Relaxed crystal structures

Li5In2Te (P3m1), relaxed in r2SCAN+rVV10:
{"group": "P3m1", "cell": {"a": 4.682, "c": 8.73}, "sites": [["Te", "1a", 0, 0, 0], ["Li", "1b", "1/3", "2/3", 0.0894], ["Li", "1c", "2/3", "1/3", 0.2247], ["Li", "1a", 0, 0, 0.338], ["In", "1b", "1/3", "2/3", 0.4263], ["In", "1c", "2/3", "1/3", 0.5438], ["Li", "1a", 0, 0, 0.6663], ["Li", "1c", "2/3", "1/3", 0.8628]]}

In2TeS2 (Cmc21), relaxed in r2SCAN+rVV10:
{"group": "Cmc2_1", "cell": {"a": 13.464, "b": 6.752, "c": 6.474}, "sites": [["In", "8b", 0.341, 0.1663, 0], ["S", "8b", 0.3229, 0.1892, 0.3841], ["Te", "4a", 0, 0.1832, 0.295]]}

InGaTe2 (I4/mcm), relaxed in PBEsol:
{"group": "I4/mcm", "cell": {"a": 8.252, "c": 6.686}, "sites": [["In", "4a", 0, 0, 0.25], ["Ga", "4b", 0, 0.5, 0.25], ["Te", "8h", 0.1769, 0.6769, 0]]}

ScInTe2 (P-3m1), relaxed in r2SCAN+rVV10:
{"group": "P-3m1", "cell": {"a": 4.175, "c": 8.142}, "sites": [["Sc", "1a", 0, 0, 0], ["In", "1b", 0, 0, 0.5], ["Te", "2d", "1/3", "2/3", 0.2062]]}

InAlTe2 (I4cm), relaxed in r2SCAN+rVV10:
{"group": "I4cm", "cell": {"a": 8.622, "c": 6.581}, "sites": [["In", "4a", 0, 0, 0.296], ["Al", "4b", 0, 0.5, 0.1634], ["Te", "8c", 0.1682, 0.6682, -0.087]]}

ScInTeSe (R3m), relaxed in r2SCAN+rVV10:
{"group": "R3m", "cell": {"a": 4.047, "c": 23.347}, "sites": [["Sc", "3a", 0, 0, 0], ["In", "3a", 0, 0, 0.4917], ["Te", "3a", 0, 0, 0.2578], ["Se", "3a", 0, 0, 0.7277]]}
